Relaxed structures from a DFT study of a vacancy of Se beside a vacancy of Se in the same plane in free-standing monolayer GaSe

They can include metastable forms and reference structures, such as a clean host or a free molecule. Learned potentials proposed many of the starting structures, and made any amorphous part.

A slab (Ga72Se70, charge -2), relaxed in HSE06:
142
Lattice="22.6561 0 0 -11.328 19.6207 0 0 0 21" pbc="T T F"
Se -0.033 2.146 7.939
Se -1.933 5.443 7.934
Se 18.814 2.142 8.007
Se -3.77 8.775 8.137
Se -9.391 18.51 8.14
Se 15.084 2.186 8.216
Se 1.833 5.417 8.236
Se 16.978 5.461 8.157
Se 15.093 8.725 8.231
Se -5.66 12.005 8.231
Se -1.871 12.014 8.223
Se 11.327 15.249 8.232
Se -7.538 15.257 8.232
Se -3.757 15.272 8.243
Se -5.636 18.534 8.225
Se 5.66 18.511 8.217
Se 9.443 18.514 8.159
Se 3.733 2.18 8.253
Se 7.527 2.19 8.285
Se 11.312 2.192 8.278
Se 5.605 5.444 8.322
Se 9.406 5.453 8.316
Se 13.199 5.459 8.269
Se -0.021 8.685 8.25
Se 3.742 8.672 8.321
Se 7.518 8.701 8.326
Se 11.303 8.713 8.295
Se 1.886 11.965 8.284
Se 5.649 11.96 8.317
Se 9.422 11.973 8.296
Se 13.208 11.986 8.26
Se 3.779 15.241 8.278
Se 7.552 15.242 8.27
Se 0.019 15.269 8.263
Se -1.872 18.543 8.263
Se 1.895 18.534 8.254
Ga 20.739 3.258 9.205
Ga 0.032 0.062 9.265
Ga 18.902 0.054 9.286
Ga 17.05 3.262 9.285
Ga -3.707 6.538 9.261
Ga -5.634 9.799 9.35
Ga 7.552 0.002 9.412
Ga 11.343 0.007 9.417
Ga 15.128 0.014 9.378
Ga 1.71 3.199 9.359
Ga 5.596 3.246 9.441
Ga 9.415 3.26 9.445
Ga 13.227 3.271 9.406
Ga -0.149 6.423 9.354
Ga 11.319 6.528 9.444
Ga 15.144 6.53 9.372
Ga -1.897 9.811 9.366
Ga 1.833 9.764 9.439
Ga 13.221 9.803 9.41
Ga -7.543 13.086 9.391
Ga -3.759 13.083 9.382
Ga 0.001 13.079 9.411
Ga 3.755 13.064 9.445
Ga 7.537 13.079 9.445
Ga 11.324 13.089 9.411
Ga -9.435 16.383 9.352
Ga -5.654 16.365 9.383
Ga -1.874 16.359 9.406
Ga 1.902 16.36 9.417
Ga 5.67 16.361 9.407
Ga 9.451 16.39 9.373
Ga -7.556 19.614 9.369
Ga 3.658 6.472 9.479
Ga 7.493 6.513 9.473
Ga 5.61 9.773 9.473
Ga 9.414 9.796 9.455
Ga 19.012 0.147 11.744
Ga 0.195 0.422 11.735
Ga 17.183 3.311 11.744
Ga -1.457 3.526 11.711
Ga -3.314 6.494 11.73
Ga 3.775 0.021 11.83
Ga 15.184 0.046 11.833
Ga 1.265 2.947 11.811
Ga -0.584 6.167 11.807
Ga 15.251 6.53 11.826
Ga -5.608 9.776 11.806
Ga -1.871 9.799 11.827
Ga -7.536 13.089 11.845
Ga -3.755 13.078 11.84
Ga -9.441 16.414 11.808
Ga -5.655 16.369 11.841
Ga 9.505 16.484 11.828
Ga 7.554 0.006 11.87
Ga 11.366 0.016 11.874
Ga 5.527 3.234 11.894
Ga 9.42 3.259 11.902
Ga 13.285 3.281 11.861
Ga 3.521 6.392 11.94
Ga 7.47 6.502 11.93
Ga 11.351 6.525 11.901
Ga 1.789 9.709 11.892
Ga 5.59 9.758 11.93
Ga 9.417 9.797 11.912
Ga 13.237 9.799 11.866
Ga 0.006 13.078 11.869
Ga 3.756 13.069 11.902
Ga 7.551 13.109 11.901
Ga 11.329 13.104 11.867
Ga -1.869 16.361 11.864
Ga 1.921 16.376 11.874
Ga 5.708 16.406 11.862
Se 19.158 2.343 12.839
Se 3.585 2.174 12.933
Se 15.242 2.238 12.944
Se 1.541 5.25 12.922
Se 17.246 5.487 12.854
Se -0.101 8.557 12.93
Se -3.738 8.676 12.931
Se -9.457 18.583 12.934
Se 5.784 18.623 12.944
Se 9.599 18.733 12.856
Se 7.505 2.177 13.025
Se 11.368 2.198 13.018
Se 5.548 5.411 13.049
Se 9.43 5.444 13.046
Se 13.307 5.464 12.997
Se 3.684 8.639 13.048
Se 11.34 8.719 13.036
Se 15.151 8.713 12.981
Se 1.861 11.95 13.023
Se -5.646 11.974 12.97
Se -1.882 11.99 13
Se 5.653 11.985 13.046
Se 9.445 12.001 13.036
Se 13.227 11.997 13.002
Se -7.555 15.283 12.971
Se -3.767 15.265 12.992
Se 0.025 15.276 13.013
Se 3.811 15.287 13.019
Se 7.609 15.333 12.998
Se 11.345 15.304 12.982
Se -5.661 18.535 13.001
Se -1.862 18.544 13.014
Se 1.955 18.569 13.004
Se 7.519 8.701 13.066

A slab (Ga72Se70, charge +2), relaxed in HSE06:
142
Lattice="22.6561 0 0 -11.328 19.6207 0 0 0 21" pbc="T T F"
Se -0.004 2.128 7.998
Se 3.827 2.16 8.139
Se 1.923 5.451 8.115
Se 0.005 8.766 8.133
Se -9.427 18.504 8.132
Se 9.399 18.48 8.118
Se 18.912 2.147 8.188
Se 7.577 2.176 8.208
Se 11.35 2.177 8.229
Se 15.127 2.169 8.221
Se -1.891 5.405 8.24
Se 9.457 5.444 8.225
Se 13.224 5.441 8.229
Se 16.974 5.427 8.176
Se 5.69 5.45 8.201
Se 3.787 8.716 8.206
Se 7.564 8.714 8.216
Se 11.335 8.71 8.223
Se 15.102 8.713 8.223
Se -3.785 8.75 8.165
Se -5.671 11.997 8.214
Se -1.891 12.003 8.203
Se 1.891 11.993 8.207
Se 5.663 11.975 8.209
Se 9.443 11.975 8.21
Se 13.219 11.979 8.211
Se 3.77 15.248 8.21
Se 7.538 15.231 8.193
Se 11.33 15.237 8.183
Se -7.553 15.254 8.203
Se -3.774 15.259 8.206
Se 0.001 15.261 8.212
Se -5.646 18.518 8.181
Se -1.879 18.529 8.214
Se 1.89 18.525 8.216
Se 5.65 18.508 8.19
Ga 1.849 3.196 9.099
Ga 0.024 6.569 9.162
Ga 18.851 6.558 9.221
Ga 11.301 19.562 9.225
Ga -1.823 3.177 9.344
Ga 17.031 3.238 9.337
Ga 5.694 3.265 9.336
Ga 3.806 6.536 9.322
Ga -1.89 9.828 9.317
Ga 1.903 9.823 9.336
Ga 9.433 16.318 9.323
Ga 13.205 16.344 9.332
Ga -7.548 19.589 9.297
Ga 7.547 19.566 9.332
Ga 9.464 3.265 9.379
Ga 13.239 3.258 9.383
Ga 7.581 6.544 9.373
Ga 11.338 6.539 9.385
Ga 15.099 6.536 9.366
Ga 5.687 9.81 9.368
Ga 9.451 9.808 9.376
Ga 13.208 9.813 9.377
Ga 16.972 9.829 9.355
Ga -3.784 13.092 9.365
Ga 0.004 13.091 9.362
Ga 3.788 13.078 9.366
Ga 7.555 13.063 9.363
Ga 11.327 13.069 9.36
Ga 15.089 13.086 9.369
Ga -5.665 16.345 9.355
Ga -1.887 16.35 9.369
Ga 1.891 16.346 9.372
Ga 5.663 16.331 9.357
Ga -3.769 19.61 9.359
Ga 0.007 19.612 9.378
Ga 3.781 19.599 9.369
Ga 2.083 3.349 11.56
Ga 0.39 6.782 11.582
Ga 18.483 6.778 11.644
Ga 22.551 0.069 11.709
Ga 21.251 2.327 11.662
Ga 17.118 3.236 11.789
Ga 5.698 3.277 11.796
Ga 9.465 3.265 11.837
Ga 13.265 3.254 11.84
Ga 7.583 6.549 11.831
Ga 11.337 6.541 11.843
Ga 15.075 6.545 11.833
Ga 3.848 6.556 11.794
Ga -1.894 9.825 11.774
Ga 1.927 9.843 11.804
Ga 5.691 9.812 11.827
Ga 9.451 9.812 11.835
Ga 13.202 9.82 11.836
Ga 16.939 9.864 11.822
Ga -3.786 13.096 11.821
Ga -0.002 13.09 11.818
Ga 3.79 13.08 11.824
Ga 7.557 13.067 11.821
Ga 11.328 13.078 11.819
Ga 15.072 13.113 11.828
Ga 1.891 16.349 11.83
Ga 5.666 16.332 11.816
Ga 9.439 16.318 11.78
Ga -5.68 16.359 11.813
Ga -1.894 16.353 11.827
Ga 13.171 16.394 11.792
Ga 7.549 19.548 11.803
Ga -7.575 19.614 11.751
Ga -3.785 19.614 11.816
Ga 0.005 19.614 11.835
Ga 3.79 19.608 11.826
Se 3.707 2.2 12.911
Se 19.084 2.164 12.898
Se 1.814 5.371 12.921
Se 9.455 18.498 12.938
Se -9.536 18.657 12.887
Se 7.542 2.177 12.978
Se 11.359 2.176 12.992
Se 15.205 2.184 12.965
Se 5.662 5.441 12.978
Se 9.449 5.443 12.999
Se 13.237 5.439 13.002
Se 17.046 5.429 12.991
Se -3.768 8.726 12.982
Se -0.011 8.686 12.969
Se 3.769 8.699 12.974
Se 7.558 8.715 12.995
Se 11.334 8.717 13
Se 15.107 8.72 12.991
Se -5.678 12.016 12.986
Se -1.891 11.969 12.963
Se 1.884 11.98 12.979
Se 5.664 11.977 12.987
Se 9.445 11.991 12.985
Se 13.212 11.996 12.991
Se 7.557 15.25 12.966
Se -7.59 15.311 12.964
Se -3.792 15.268 12.98
Se -0.005 15.256 12.983
Se 3.778 15.251 12.983
Se 11.324 15.269 12.96
Se -1.9 18.533 12.982
Se 1.899 18.531 12.988
Se 5.673 18.515 12.984
Se -5.709 18.554 12.955

A slab (Ga72Se70, charge +1, net moment 1 μB), relaxed in HSE06:
142
Lattice="22.6561 0 0 -11.328 19.6207 0 0 0 21" pbc="T T F"
Se 0.004 2.113 7.943
Se -1.894 5.399 8.09
Se 9.397 18.462 8.136
Se 18.899 2.132 8.173
Se 3.81 2.169 8.175
Se 16.999 5.439 8.23
Se 1.869 5.452 8.201
Se -3.769 8.756 8.216
Se -0.018 8.762 8.199
Se -1.892 12.026 8.237
Se 7.533 15.217 8.242
Se 11.327 15.22 8.221
Se -7.55 15.25 8.24
Se -3.775 15.276 8.249
Se -9.424 18.496 8.164
Se -5.646 18.528 8.216
Se 5.643 18.501 8.219
Se 7.564 2.192 8.265
Se 11.345 2.193 8.285
Se 15.123 2.177 8.251
Se 5.654 5.459 8.276
Se 9.444 5.453 8.303
Se 13.234 5.45 8.292
Se 3.762 8.702 8.272
Se 7.546 8.705 8.293
Se 11.33 8.704 8.293
Se 15.108 8.711 8.269
Se -5.666 11.998 8.256
Se 1.88 11.991 8.258
Se 5.65 11.96 8.276
Se 9.434 11.96 8.272
Se 13.219 11.969 8.266
Se 3.765 15.245 8.259
Se 0.001 15.277 8.258
Se -1.881 18.546 8.261
Se 1.888 18.537 8.26
Ga 1.811 3.183 9.142
Ga -1.817 3.219 9.244
Ga -0.071 6.548 9.242
Ga 11.294 19.589 9.205
Ga -3.728 6.534 9.254
Ga -7.55 19.603 9.327
Ga 7.549 19.571 9.34
Ga 7.552 0.003 9.404
Ga 11.336 0.006 9.425
Ga 17.044 3.239 9.359
Ga 5.664 3.268 9.393
Ga 9.453 3.269 9.441
Ga 13.247 3.265 9.434
Ga 3.747 6.523 9.408
Ga 7.549 6.534 9.449
Ga 15.131 6.536 9.425
Ga -5.667 9.82 9.402
Ga 1.874 9.813 9.399
Ga 5.653 9.79 9.437
Ga 9.44 9.793 9.444
Ga 13.221 9.798 9.433
Ga -1.892 9.856 9.382
Ga -3.781 13.102 9.405
Ga -0.003 13.1 9.408
Ga 3.769 13.072 9.421
Ga 7.543 13.051 9.42
Ga 11.326 13.056 9.41
Ga 15.098 13.08 9.412
Ga 5.658 16.332 9.397
Ga 9.434 16.311 9.356
Ga 13.204 16.336 9.362
Ga -5.668 16.357 9.392
Ga -1.889 16.365 9.412
Ga 1.89 16.358 9.416
Ga 3.785 19.613 9.402
Ga 11.343 6.532 9.454
Ga -1.35 2.438 11.583
Ga 1.887 3.299 11.613
Ga 22.569 0.102 11.693
Ga -3.608 6.633 11.727
Ga -0.281 6.595 11.711
Ga 3.743 0.018 11.779
Ga 5.637 3.284 11.85
Ga 17.175 3.266 11.805
Ga -1.893 9.875 11.841
Ga 9.448 16.327 11.814
Ga -5.687 16.379 11.848
Ga 13.171 16.387 11.819
Ga 7.574 19.573 11.807
Ga 7.534 0.012 11.861
Ga 11.34 0.014 11.882
Ga 15.139 0.017 11.859
Ga 9.451 3.271 11.898
Ga 13.292 3.27 11.891
Ga 3.676 6.511 11.869
Ga 7.531 6.533 11.907
Ga 11.362 6.53 11.913
Ga 15.201 6.533 11.883
Ga -5.666 9.83 11.859
Ga 1.857 9.801 11.855
Ga 5.641 9.782 11.896
Ga 9.44 9.794 11.902
Ga 13.229 9.798 11.891
Ga -3.787 13.115 11.862
Ga -0.003 13.108 11.865
Ga 3.766 13.073 11.878
Ga 7.546 13.058 11.877
Ga 11.329 13.065 11.867
Ga 15.088 13.104 11.87
Ga 5.669 16.344 11.855
Ga -1.894 16.374 11.869
Ga 1.897 16.371 11.873
Se 3.63 2.214 12.925
Se 19.161 2.184 12.866
Se 1.586 5.359 12.871
Se 17.228 5.458 12.935
Se 9.481 18.528 12.941
Se -9.547 18.659 12.889
Se 7.512 2.19 13.022
Se 11.369 2.193 13.036
Se 15.25 2.208 12.992
Se 5.579 5.438 13.028
Se 13.299 5.449 13.042
Se -3.74 8.726 12.984
Se -0.058 8.686 12.978
Se 3.71 8.677 13.029
Se 15.144 8.711 13.034
Se -5.666 12.012 13.017
Se -1.896 12.026 13.019
Se 1.865 11.977 13.02
Se 5.646 11.97 13.036
Se 9.441 11.985 13.036
Se 13.221 11.989 13.031
Se -7.591 15.315 12.996
Se -3.799 15.295 13.014
Se 0 15.285 13.022
Se 3.781 15.263 13.021
Se 7.563 15.259 13.001
Se 11.326 15.266 12.994
Se 5.699 18.538 13.003
Se -5.723 18.572 12.99
Se -1.901 18.555 13.023
Se 1.917 18.556 13.023
Se 9.439 5.447 13.053
Se 7.534 8.708 13.057
Se 11.342 8.713 13.056

A slab (Ga72Se70, charge +1, net moment 1 μB), relaxed in HSE06:
142
Lattice="22.6561 0 0 -11.328 19.6207 0 0 0 21" pbc="T T F"
Se 0.049 2.109 7.947
Se -9.39 18.467 8.1
Se 9.389 18.469 8.125
Se 3.793 2.174 8.186
Se 18.936 2.158 8.222
Se 1.909 5.447 8.162
Se 5.669 5.445 8.249
Se 16.988 5.422 8.243
Se -3.775 8.736 8.218
Se 3.777 8.718 8.243
Se 0.002 8.767 8.183
Se -5.662 11.984 8.248
Se -1.889 12.013 8.237
Se 1.889 12.004 8.246
Se 5.655 11.974 8.242
Se 9.435 11.96 8.238
Se 13.221 11.962 8.239
Se -7.542 15.235 8.221
Se 7.53 15.225 8.216
Se 11.326 15.22 8.194
Se -3.771 15.266 8.241
Se -5.642 18.524 8.209
Se 5.663 18.521 8.238
Se 7.561 2.185 8.265
Se 11.352 2.184 8.294
Se 15.147 2.179 8.289
Se -1.873 5.37 8.292
Se 9.448 5.438 8.281
Se 13.229 5.435 8.29
Se 7.552 8.702 8.259
Se 11.331 8.695 8.268
Se 15.106 8.701 8.268
Se 0.003 15.275 8.254
Se 3.772 15.262 8.252
Se -1.877 18.541 8.259
Se 1.897 18.54 8.266
Ga 0.021 6.557 9.216
Ga 11.337 19.562 9.159
Ga 1.829 3.203 9.257
Ga -3.764 6.53 9.269
Ga 9.434 16.318 9.333
Ga 13.208 16.337 9.333
Ga -7.559 19.598 9.317
Ga -1.737 3.082 9.381
Ga 17.073 3.23 9.406
Ga 5.648 3.254 9.39
Ga 9.447 3.259 9.437
Ga 13.251 3.253 9.446
Ga 3.775 6.53 9.372
Ga 7.554 6.529 9.419
Ga 11.331 6.526 9.436
Ga 15.11 6.527 9.42
Ga -1.885 9.836 9.356
Ga 1.9 9.828 9.375
Ga 5.671 9.806 9.403
Ga 9.439 9.795 9.411
Ga 13.208 9.801 9.413
Ga 16.982 9.817 9.395
Ga -3.782 13.098 9.397
Ga 0.003 13.102 9.398
Ga 3.787 13.088 9.402
Ga 7.55 13.061 9.389
Ga 11.324 13.059 9.378
Ga 15.093 13.075 9.393
Ga 5.672 16.345 9.394
Ga -5.67 16.354 9.38
Ga -1.889 16.362 9.407
Ga 1.894 16.36 9.414
Ga -3.778 19.616 9.402
Ga 0.01 19.616 9.431
Ga 3.796 19.604 9.423
Ga 7.573 19.59 9.375
Ga 22.52 0.006 11.645
Ga 0.372 6.791 11.638
Ga -1.054 2.454 11.691
Ga 1.533 3.246 11.74
Ga 18.512 6.776 11.689
Ga 3.696 0.021 11.771
Ga 18.937 0.01 11.842
Ga 5.552 3.256 11.845
Ga 3.781 6.537 11.838
Ga -1.892 9.85 11.811
Ga 1.925 9.858 11.841
Ga 7.55 13.065 11.845
Ga 11.322 13.066 11.835
Ga 15.071 13.109 11.85
Ga 9.433 16.308 11.789
Ga -5.698 16.381 11.836
Ga 13.165 16.388 11.791
Ga 7.514 0.006 11.858
Ga 11.332 0 11.887
Ga 15.145 -0.001 11.878
Ga 13.285 3.249 11.902
Ga 17.223 3.227 11.859
Ga 9.423 3.258 11.894
Ga 7.542 6.526 11.876
Ga 11.326 6.527 11.893
Ga 15.088 6.536 11.886
Ga 5.672 9.809 11.86
Ga 9.436 9.798 11.869
Ga 13.2 9.81 11.871
Ga 16.943 9.862 11.86
Ga -3.79 13.113 11.852
Ga -0.003 13.109 11.854
Ga 3.792 13.098 11.859
Ga -1.901 16.371 11.865
Ga 1.896 16.368 11.872
Ga 5.685 16.362 11.852
Se 3.534 2.212 12.888
Se 19.252 2.219 12.906
Se 9.463 18.472 12.946
Se -9.567 18.619 12.879
Se 7.475 2.185 13.008
Se 11.351 2.182 13.037
Se 15.25 2.193 13.01
Se 1.803 5.426 12.971
Se 5.618 5.434 13.014
Se 9.428 5.442 13.044
Se 17.067 5.437 13.038
Se -3.763 8.739 13.017
Se -0.021 8.728 13.002
Se 3.761 8.712 13.005
Se 7.541 8.708 13.026
Se 11.327 8.712 13.035
Se 15.108 8.72 13.031
Se -5.679 12.02 13.014
Se -1.897 11.997 12.998
Se 1.884 12.005 13.011
Se 5.661 11.982 13.015
Se 9.439 11.982 13.006
Se 13.209 11.991 13.012
Se 7.561 15.242 12.99
Se -7.6 15.304 12.975
Se -3.806 15.286 13.005
Se -0.007 15.275 13.018
Se 3.79 15.273 13.014
Se 11.321 15.253 12.962
Se -1.914 18.547 13.022
Se 1.908 18.545 13.034
Se 5.714 18.545 13.011
Se -5.745 18.569 12.974
Se 13.239 5.439 13.053

A slab (Ga72Se70), relaxed in HSE06:
142
Lattice="22.6561 0 0 -11.328 19.6207 0 0 0 21" pbc="T T F"
Se 0.011 2.111 7.929
Se -1.895 5.424 8.091
Se 9.403 18.457 8.146
Se 18.905 2.133 8.185
Se 3.803 2.172 8.184
Se 1.831 5.463 8.214
Se 17.031 5.451 8.232
Se -3.759 8.742 8.206
Se -0.025 8.743 8.195
Se -1.888 12.031 8.233
Se -7.546 15.248 8.246
Se 11.33 15.21 8.233
Se -9.423 18.494 8.172
Se -5.643 18.532 8.222
Se 5.649 18.5 8.23
Se 7.564 2.196 8.279
Se 11.351 2.197 8.301
Se 15.135 2.183 8.268
Se 5.64 5.459 8.303
Se 9.445 5.452 8.328
Se 13.248 5.451 8.321
Se 3.752 8.689 8.289
Se 7.543 8.697 8.316
Se 11.335 8.696 8.315
Se 15.12 8.7 8.281
Se 5.649 11.949 8.293
Se 9.435 11.948 8.291
Se -5.66 11.997 8.258
Se 1.88 11.988 8.264
Se 13.225 11.958 8.28
Se 3.769 15.243 8.27
Se 7.536 15.208 8.258
Se -3.771 15.282 8.251
Se 0.006 15.284 8.263
Se 1.896 18.543 8.273
Se -1.875 18.553 8.272
Ga 1.8 3.203 9.149
Ga -1.803 3.266 9.207
Ga 11.297 19.607 9.209
Ga -7.551 19.609 9.332
Ga 7.557 19.58 9.345
Ga 7.554 0.006 9.412
Ga 11.343 0.011 9.437
Ga 15.124 0.002 9.413
Ga 5.655 3.266 9.406
Ga 17.061 3.27 9.369
Ga -3.72 6.548 9.389
Ga 3.701 6.503 9.425
Ga 15.177 6.52 9.441
Ga -0.093 6.558 9.385
Ga -5.631 9.803 9.397
Ga -1.891 9.841 9.379
Ga 1.84 9.795 9.399
Ga 13.241 9.782 9.446
Ga 7.541 13.039 9.434
Ga 11.333 13.044 9.422
Ga -7.545 13.073 9.416
Ga -3.772 13.099 9.402
Ga -0.005 13.098 9.407
Ga 3.762 13.064 9.429
Ga 5.661 16.332 9.407
Ga 9.439 16.31 9.366
Ga 13.209 16.335 9.366
Ga -5.664 16.359 9.394
Ga -1.884 16.367 9.415
Ga 1.895 16.361 9.422
Ga 9.455 3.266 9.458
Ga 13.26 3.265 9.452
Ga 7.538 6.524 9.471
Ga 11.355 6.523 9.477
Ga 5.635 9.773 9.454
Ga 9.441 9.779 9.463
Ga -1.336 2.476 11.545
Ga 1.81 3.288 11.626
Ga -0.073 0.138 11.699
Ga 3.742 0.026 11.781
Ga 17.209 3.295 11.816
Ga -3.273 6.53 11.836
Ga -0.601 6.507 11.82
Ga -1.892 9.872 11.844
Ga 9.458 16.326 11.822
Ga 13.176 16.384 11.822
Ga 7.589 19.576 11.809
Ga 7.534 0.017 11.869
Ga 11.348 0.019 11.893
Ga 15.154 0.027 11.869
Ga 5.613 3.281 11.861
Ga 9.451 3.269 11.915
Ga 13.312 3.272 11.907
Ga 3.575 6.475 11.887
Ga 7.509 6.519 11.928
Ga 11.385 6.519 11.934
Ga 15.302 6.512 11.9
Ga -5.613 9.798 11.853
Ga 1.809 9.768 11.853
Ga 5.615 9.756 11.911
Ga 9.441 9.777 11.92
Ga 13.256 9.777 11.903
Ga 7.542 13.045 11.89
Ga -7.551 13.092 11.873
Ga -3.78 13.114 11.859
Ga -0.004 13.107 11.864
Ga 3.756 13.062 11.885
Ga 11.339 13.051 11.878
Ga 5.673 16.343 11.864
Ga -5.683 16.382 11.85
Ga -1.89 16.377 11.872
Ga 1.902 16.374 11.879
Se 3.603 2.213 12.919
Se 19.194 2.181 12.858
Se 1.481 5.331 12.883
Se 9.498 18.53 12.939
Se -9.544 18.654 12.885
Se 7.504 2.191 13.031
Se 11.376 2.196 13.049
Se 15.273 2.212 12.999
Se 5.54 5.434 13.029
Se 13.341 5.451 13.045
Se 17.327 5.457 12.95
Se -3.721 8.72 12.981
Se -0.076 8.68 12.98
Se 3.679 8.658 13.031
Se 15.176 8.702 13.035
Se -5.654 12.002 13.006
Se -1.893 12.04 13.017
Se 1.858 11.967 13.013
Se 5.639 11.957 13.042
Se 9.444 11.975 13.046
Se 13.235 11.978 13.034
Se -7.585 15.311 12.995
Se -3.797 15.3 13.012
Se 0.005 15.29 13.022
Se 3.784 15.259 13.025
Se 7.568 15.254 13.005
Se 11.333 15.257 12.999
Se 5.712 18.537 13.008
Se -5.723 18.574 12.992
Se -1.897 18.559 13.026
Se 1.927 18.56 13.029
Se 9.44 5.444 13.066
Se 7.525 8.699 13.071
Se 11.353 8.707 13.069

A slab (Ga72Se70), relaxed in HSE06:
142
Lattice="22.6561 0 0 -11.328 19.6207 0 0 0 21" pbc="T T F"
Se 0.079 2.071 7.991
Se -9.358 18.444 7.985
Se 9.369 18.457 8.032
Se 3.785 2.186 8.147
Se 1.918 5.441 8.113
Se 7.521 15.214 8.149
Se 11.332 15.221 8.135
Se 7.564 2.187 8.225
Se 18.97 2.163 8.226
Se 5.674 5.441 8.205
Se 9.46 5.434 8.233
Se 17.011 5.405 8.231
Se -3.762 8.717 8.188
Se 3.781 8.719 8.19
Se 7.56 8.698 8.2
Se 11.344 8.688 8.217
Se 15.122 8.689 8.232
Se 0.005 8.755 8.153
Se -5.652 11.971 8.205
Se -1.888 12.009 8.194
Se 1.887 12.003 8.196
Se 5.653 11.971 8.174
Se 9.441 11.955 8.174
Se 13.231 11.955 8.184
Se -7.532 15.223 8.169
Se -3.769 15.266 8.195
Se 0.002 15.276 8.208
Se 3.768 15.263 8.199
Se -5.645 18.53 8.17
Se -1.876 18.543 8.216
Se 1.899 18.542 8.225
Se 5.669 18.527 8.209
Se 11.361 2.183 8.256
Se 15.166 2.178 8.268
Se -1.846 5.33 8.311
Se 13.246 5.428 8.254
Ga -3.728 6.508 9.247
Ga 0.048 6.535 9.193
Ga 11.359 19.46 9.15
Ga 1.844 3.21 9.333
Ga 3.768 6.522 9.321
Ga -1.877 9.829 9.318
Ga 1.905 9.823 9.326
Ga 5.675 9.806 9.339
Ga 9.447 9.793 9.349
Ga 0.004 13.101 9.35
Ga 3.79 13.087 9.342
Ga 7.55 13.058 9.32
Ga 11.33 13.064 9.313
Ga 15.102 13.072 9.342
Ga 5.677 16.343 9.339
Ga 9.427 16.332 9.256
Ga -9.439 16.359 9.266
Ga -5.674 16.36 9.329
Ga -7.589 19.606 9.263
Ga 7.606 19.585 9.348
Ga 5.633 3.244 9.352
Ga 13.264 3.245 9.412
Ga 17.105 3.211 9.404
Ga 9.448 3.254 9.393
Ga 7.556 6.523 9.364
Ga 11.343 6.52 9.387
Ga 15.133 6.514 9.388
Ga -5.657 9.806 9.357
Ga 13.219 9.798 9.363
Ga -3.779 13.099 9.35
Ga -1.891 16.364 9.361
Ga 1.895 16.36 9.367
Ga -3.784 19.619 9.359
Ga 0.01 19.614 9.389
Ga 3.803 19.6 9.39
Ga -1.682 3.014 9.469
Ga 22.431 0.035 11.593
Ga 0.417 6.799 11.613
Ga 3.64 0.053 11.724
Ga 18.526 6.765 11.66
Ga 9.415 16.307 11.714
Ga 13.153 16.439 11.727
Ga 7.497 0.012 11.813
Ga 18.955 0.014 11.821
Ga -0.968 2.415 11.774
Ga 5.515 3.25 11.806
Ga 1.402 3.348 11.809
Ga 9.416 3.253 11.849
Ga 7.55 6.524 11.819
Ga 11.336 6.523 11.844
Ga 3.803 6.56 11.787
Ga 5.682 9.821 11.793
Ga 9.444 9.799 11.806
Ga 13.209 9.811 11.819
Ga -1.886 9.856 11.771
Ga 1.932 9.864 11.792
Ga 16.955 9.861 11.82
Ga -3.793 13.121 11.805
Ga -0.004 13.112 11.805
Ga 3.796 13.099 11.8
Ga 7.549 13.059 11.775
Ga 11.327 13.074 11.767
Ga 15.072 13.118 11.797
Ga -5.712 16.395 11.784
Ga -1.908 16.375 11.818
Ga 1.893 16.367 11.824
Ga 5.686 16.356 11.797
Ga -0.003 19.617 11.845
Ga 3.816 19.611 11.845
Ga 13.29 3.24 11.867
Ga 17.246 3.204 11.859
Ga 15.103 6.527 11.852
Se -9.599 18.632 12.834
Se 3.515 2.235 12.852
Se 19.232 2.198 12.931
Se 3.787 8.743 12.947
Se 9.444 11.983 12.936
Se 7.553 15.218 12.923
Se -7.612 15.311 12.91
Se 11.318 15.256 12.88
Se 9.433 18.409 12.915
Se -5.769 18.582 12.91
Se 7.469 2.191 12.96
Se 11.345 2.18 12.993
Se 15.24 2.183 12.983
Se 5.638 5.445 12.958
Se 9.437 5.444 12.992
Se 13.243 5.437 13.011
Se 17.072 5.437 13.015
Se 1.884 5.532 12.99
Se -3.756 8.744 12.982
Se 7.551 8.714 12.96
Se 11.333 8.713 12.977
Se 15.113 8.721 12.985
Se -0.015 8.753 12.96
Se -5.679 12.024 12.965
Se -1.899 12.008 12.952
Se 1.888 12.014 12.956
Se 5.667 11.985 12.954
Se 13.209 11.993 12.954
Se -3.814 15.294 12.954
Se -0.012 15.277 12.968
Se 3.786 15.268 12.958
Se -1.924 18.548 12.975
Se 1.897 18.538 12.991
Se 5.705 18.528 12.963
